Relaxed surfaces of Ga3In2Na5O10 (C2/m)

Miller indices refer to the conventional cell with roughly a = 5.4 Å, b = 15.4 Å, c = 5.7 Å, beta = 108.4°. A slab's termination, or an adsorbate's site, needn't be the most stable one. Unless it was free, the lattice is the bulk crystal's, which may come from another functional.

A (10-1) slab (15 Ga, 10 In, 25 Na and 50 O atoms), relaxed in r2SCAN:
100
Lattice="6.4485 0 0 0 15.421 0 0 0 24.1273" pbc="T T F"
O 3.524 0 7.401
O 3.622 3.277 7.413
Na 1.727 4.665 7.406
Na 1.711 7.711 7.403
Na 1.727 10.756 7.406
O 3.622 12.144 7.413
Na 1.713 1.575 7.475
O 3.614 6.206 7.548
O 3.614 9.215 7.548
Na 1.713 13.846 7.475
In 4.907 1.607 7.621
In 4.907 13.814 7.621
O 6.385 0 7.727
O 6.223 6.193 7.651
O 6.223 9.228 7.651
O 6.357 3.216 7.788
Ga 4.857 4.703 7.785
Ga 4.808 7.711 7.79
Ga 4.857 10.718 7.785
O 6.357 12.205 7.788
O 5.012 4.536 9.727
O 4.957 7.711 9.739
O 5.012 10.885 9.727
Na 3.21 0 9.816
Ga 6.44 0 9.811
O 5.101 1.538 9.776
Ga 0.014 3.071 9.82
Na 3.204 3.084 9.833
In 0.028 6.136 9.831
In 0.028 9.285 9.831
Na 3.204 12.337 9.833
Ga 0.014 12.35 9.82
O 5.101 13.883 9.776
O 1.344 1.526 9.861
Na 3.183 6.142 9.857
Na 3.183 9.279 9.857
O 1.344 13.895 9.861
O 1.425 4.509 10.01
O 1.485 7.711 10.016
O 1.425 10.912 10.01
O 0.001 0 11.862
O 0.061 3.184 11.871
O 0.061 12.237 11.871
O 0.144 6.171 12
O 0.144 9.25 12
In 1.479 1.57 12.064
Na 4.703 1.57 12.064
Ga 1.479 4.624 12.064
Na 4.703 4.626 12.064
O 2.814 6.171 12.127
Ga 1.479 7.711 12.064
Na 4.703 7.711 12.064
O 2.814 9.25 12.127
Ga 1.479 10.797 12.064
Na 4.703 10.795 12.064
In 1.479 13.851 12.064
Na 4.703 13.851 12.064
O 2.957 0 12.265
O 2.897 3.184 12.256
O 2.897 12.237 12.256
O 1.533 4.509 14.118
O 1.474 7.711 14.111
O 1.533 10.912 14.118
Ga 2.966 0 14.317
Na 6.197 0 14.311
O 1.614 1.526 14.266
Ga 2.944 3.071 14.307
Na 6.203 3.084 14.294
In 2.93 6.136 14.296
Na 6.223 6.142 14.27
In 2.93 9.285 14.296
Na 6.223 9.279 14.27
Na 6.203 12.337 14.294
Ga 2.944 12.35 14.307
O 1.614 13.895 14.266
O 4.306 1.538 14.351
O 4.395 4.536 14.401
O 4.45 7.711 14.389
O 4.395 10.885 14.401
O 4.306 13.883 14.351
O 3.05 3.216 16.34
Ga 4.55 4.703 16.342
Ga 4.599 7.711 16.337
Ga 4.55 10.718 16.342
O 3.05 12.205 16.34
O 3.021 0 16.4
In 4.5 1.607 16.507
O 3.184 6.193 16.477
O 3.184 9.228 16.477
In 4.5 13.814 16.507
O 5.793 6.206 16.579
O 5.793 9.215 16.579
O 5.883 0 16.726
Na 1.245 1.575 16.652
O 5.785 3.277 16.714
Na 1.231 4.665 16.722
Na 1.247 7.711 16.724
Na 1.231 10.756 16.722
O 5.785 12.144 16.714
Na 1.245 13.846 16.652

A (151) slab (15 Ga, 10 In, 25 Na and 50 O atoms), relaxed in r2SCAN:
100
Lattice="8.9325 0 0 1.753 11.1443 0 0 0 24.1214" pbc="T T F"
Na 8.798 0.134 7.414
O 6.199 0.239 7.394
Na 1.973 2.399 7.422
O 1.598 4.759 7.424
Na 6.258 6.894 7.42
O 3.904 7.133 7.448
O 8.557 2.625 7.51
Na 4.072 4.619 7.454
Na 8.322 9.08 7.503
In 6.455 2.33 7.595
O 6.597 4.516 7.612
In 1.802 6.854 7.646
O 5.92 9.282 7.595
O 4.053 11.076 7.631
Ga 4.319 0.074 7.792
O 4.287 2.189 7.781
Ga 8.64 4.57 7.781
O 8.571 6.647 7.796
O 1.912 9.014 7.785
Ga 4.005 9.032 7.797
O 4.287 0.268 9.743
O 8.58 4.722 9.725
O 3.791 9.063 9.733
In 2.11 0.094 9.807
Na 6.622 0.063 9.812
Ga 4.273 2.342 9.817
Na 8.743 2.289 9.843
O 6.296 2.412 9.758
Na 1.967 4.563 9.84
In 6.399 4.58 9.823
Na 4.103 6.764 9.843
Ga 8.552 6.789 9.826
O 1.654 6.975 9.806
Ga 1.742 9.006 9.834
O 2.252 2.245 9.888
O 8.658 8.81 9.861
Na 6.248 8.97 9.869
O 4.254 4.372 9.968
O 6.53 6.717 10.01
O 10.661 11.04 9.989
O 4.287 2.437 11.869
O 8.436 6.737 11.869
O 1.766 9.112 11.894
O 2.015 0.096 11.981
O 6.297 4.659 12.005
In 8.55 8.883 12.042
Ga 0 0 12.061
Na 4.466 0 12.061
Na 6.602 2.247 12.061
In 2.136 2.261 12.079
Ga 4.274 4.465 12.057
Na 8.735 4.46 12.065
O 4.389 6.486 12.116
Na 1.95 6.684 12.057
Ga 6.412 6.679 12.064
Na 4.084 8.898 12.06
O 8.67 11.048 12.141
O 8.919 2.032 12.228
O 2.25 4.407 12.252
O 6.399 8.707 12.253
O 0.025 0.105 14.132
O 4.156 4.427 14.112
O 6.431 6.772 14.153
O 8.434 8.899 14.233
Ga 8.943 2.139 14.287
Na 4.438 2.174 14.253
O 2.028 2.334 14.261
O 9.031 4.169 14.316
Ga 2.133 4.355 14.296
Na 6.582 4.38 14.278
In 4.287 6.564 14.298
Na 8.718 6.581 14.281
Ga 6.412 8.802 14.304
Na 1.943 8.856 14.278
Na 4.064 11.081 14.309
In 8.575 11.051 14.314
O 6.894 2.082 14.389
O 2.105 6.423 14.396
O 4.39 8.732 14.363
O 6.399 10.876 14.379
Ga 6.68 2.112 16.324
O 8.773 2.13 16.336
O 2.115 4.497 16.325
Ga 2.046 6.574 16.34
O 6.399 8.956 16.34
Ga 6.367 11.07 16.329
O 6.633 0.069 16.491
O 4.766 1.863 16.526
In 8.884 4.29 16.476
O 4.089 6.628 16.51
In 4.23 8.815 16.526
Na 2.363 2.065 16.618
O 2.129 8.519 16.612
O 6.782 4.011 16.673
Na 4.428 4.25 16.701
O 9.087 6.386 16.698
Na 6.614 6.525 16.667
Na 8.713 8.745 16.7
O 4.486 10.905 16.728
Na 1.887 11.01 16.708

A (11-1) slab (9 Ga, 6 In, 15 Na and 30 O atoms), relaxed in r2SCAN with the first 22 atoms held:
60
Lattice="6.4485 0 0 -1.4791 8.0263 0 0 0 27.5532" pbc="T T F"
O 0.129 5.328 11.577
O 2.829 5.295 11.693
Ga 1.479 6.788 12.062
Na 4.703 6.788 12.062
O 1.608 0.255 12.431
O 4.308 0.222 12.547
Na -0.266 1.727 12.919
Ga 2.958 1.719 12.917
O 1.528 3.154 13.133
O 4.388 3.048 13.5
Na -0.266 4.661 13.768
In 2.958 4.652 13.765
O 1.476 6.223 14.016
O 4.441 6.115 14.391
Na -0.266 7.676 14.639
In 2.958 7.685 14.642
O 3.008 1.264 14.907
O 5.867 1.158 15.274
Na 1.213 2.585 15.488
Ga 4.437 2.593 15.49
O 3.088 4.09 15.86
O -0.661 4.057 15.976
O -0.332 6.962 7.387
Na 3.052 0.223 7.522
Ga 0.073 0.242 8.013
O 5.109 1.422 8.053
O 1.32 1.67 8.32
Na 3.217 3.041 8.471
Ga -0.072 2.948 8.861
O 5.059 4.269 8.916
O 1.39 4.299 9.233
In -0.05 5.902 9.272
Na 3.201 5.825 9.484
O 4.917 7.474 9.803
O 1.455 7.342 10.039
In 1.526 0.897 10.408
Na 4.65 0.882 10.355
O 0.037 2.444 10.721
O 2.91 2.411 10.997
Na 4.704 3.84 11.237
Ga 1.459 3.876 11.227
Na 1.214 5.545 16.303
Ga 4.468 5.525 16.336
O 3.083 7.032 16.707
O -0.658 7.035 16.796
Ga 5.876 0.459 17.132
Na 2.728 0.502 17.192
O 4.512 1.921 17.456
O 0.912 1.809 17.695
Na 2.717 3.499 18.046
In -0.486 3.44 18.186
O 4.486 4.992 18.317
O 0.989 4.985 18.555
In -0.437 6.439 18.852
Na 2.75 6.349 18.997
O 4.45 7.882 19.131
Ga 0.779 1.2 19.529
O 2.244 0.082 19.648
Na 4.287 1.232 19.99
O -0.247 2.537 20.145

A (131) slab (12 Ga, 8 In, 20 Na and 40 O atoms), relaxed in r2SCAN:
80
Lattice="8.9325 0 0 -2.5212 9.0972 0 0 0 25.3593" pbc="T T F"
O 3.562 0.191 7.343
Na 5.906 0.128 7.383
O 8.861 0.165 7.654
Na 1.528 7.065 7.799
Ga -0.665 9.01 7.784
O -0.82 7.151 8.019
In 6.006 7.176 8.11
O 3.862 7.093 8.281
O 5.807 5.122 8.409
Na -0.629 4.955 8.465
O 1.936 4.994 8.648
Ga 3.95 5.075 8.821
Na 6.207 2.964 9.05
O 3.898 3.165 9.099
In 1.826 2.915 9.172
O -0.332 2.789 9.31
O 1.668 0.804 9.526
Na 4.089 0.815 9.542
Ga 8.536 0.8 9.605
O 6.516 0.642 9.654
O 5.885 7.925 10.144
Ga 3.869 7.756 10.21
Na -0.576 7.658 10.295
O 1.857 7.741 10.412
O 3.904 5.739 10.651
In 1.725 5.617 10.772
Na 6.234 5.58 10.808
O -0.408 5.405 10.984
O 1.63 3.487 11.243
Ga -0.38 3.403 11.315
Na 4.081 3.402 11.399
O 6.534 3.355 11.41
O -0.385 1.393 11.612
Na 1.944 1.213 11.847
In 6.398 1.241 11.796
O 4.254 1.124 12.064
O 3.773 8.224 12.185
Ga 1.745 8.216 12.385
Na 6.213 8.18 12.391
O -0.276 8 12.506
O 1.644 6.221 12.853
Ga -0.376 6.005 12.975
Na 4.088 6.041 12.968
O 6.528 5.998 13.174
O -0.364 4 13.296
Na 1.946 3.911 13.512
In 6.425 3.883 13.564
O 4.275 3.731 13.748
O 6.289 1.769 13.949
Na -0.19 1.722 13.96
Ga 4.27 1.721 14.044
O 2.26 1.638 14.117
O 1.777 8.816 14.376
In -0.356 8.604 14.587
Na 4.068 8.641 14.551
O 6.398 8.482 14.709
O -0.488 6.481 14.947
Ga 6.432 6.466 15.149
Na 1.944 6.563 15.064
O 4.416 6.297 15.215
O 6.307 4.482 15.706
Na -0.199 4.309 15.817
O 2.223 4.32 15.834
Ga 4.286 4.324 15.754
O 4.222 2.335 16.049
In 2.064 2.21 16.187
O -0.008 1.959 16.26
Na 6.615 2.16 16.309
Ga 8.873 0.05 16.538
O 1.954 0.131 16.711
Na 4.52 0.169 16.894
O 7.015 0.003 16.951
O 6.44 7.129 17.078
In 4.295 7.045 17.249
O 2.189 7.07 17.34
Ga 2.034 5.212 17.576
Na -0.159 7.156 17.561
O 3.962 4.959 17.705
O 0.328 4.933 18.016
Na 6.917 4.997 17.976
